Relaxed crystal structures

Co2NiPt (P4/mmm), relaxed in r2SCAN:
{"group": "P4/mmm", "cell": {"a": 3.593, "c": 3.732}, "sites": [["Ni", "1a", 0, 0, 0], ["Pt", "1c", 0.5, 0.5, 0], ["Co", "2e", 0, 0.5, 0.5]]}

FeCo5Pt2 (P4/mmm), relaxed in r2SCAN:
{"group": "P4/mmm", "cell": {"a": 5.172, "c": 3.675}, "sites": [["Fe", "1a", 0, 0, 0], ["Co", "1c", 0.5, 0.5, 0], ["Pt", "2f", 0, 0.5, 0], ["Co", "4k", 0.2549, 0.2549, 0.5]]}

Co5NiPt2 (P4/mmm), relaxed in r2SCAN:
{"group": "P4/mmm", "cell": {"a": 5.119, "c": 3.692}, "sites": [["Ni", "1a", 0, 0, 0], ["Co", "1c", 0.5, 0.5, 0], ["Pt", "2f", 0, 0.5, 0], ["Co", "4k", 0.2552, 0.2552, 0.5]]}

FeCo5Pt2 (P4/mmm), relaxed in r2SCAN:
{"group": "P4/mmm", "cell": {"a": 3.645, "c": 7.4}, "sites": [["Fe", "1a", 0, 0, 0], ["Pt", "1c", 0.5, 0.5, 0], ["Co", "1b", 0, 0, 0.5], ["Pt", "1d", 0.5, 0.5, 0.5], ["Co", "4i", 0, 0.5, 0.2533]]}

Fe2CoPt (P4/mmm), relaxed in r2SCAN:
{"group": "P4/mmm", "cell": {"a": 3.917, "c": 3.366}, "sites": [["Co", "1a", 0, 0, 0], ["Pt", "1c", 0.5, 0.5, 0], ["Fe", "2e", 0, 0.5, 0.5]]}

FeCo4NiPt2 (P4/mmm), relaxed in r2SCAN:
{"group": "P4/mmm", "cell": {"a": 5.166, "c": 3.686}, "sites": [["Ni", "1a", 0, 0, 0], ["Fe", "1c", 0.5, 0.5, 0], ["Pt", "2f", 0, 0.5, 0], ["Co", "4k", 0.2492, 0.2492, 0.5]]}
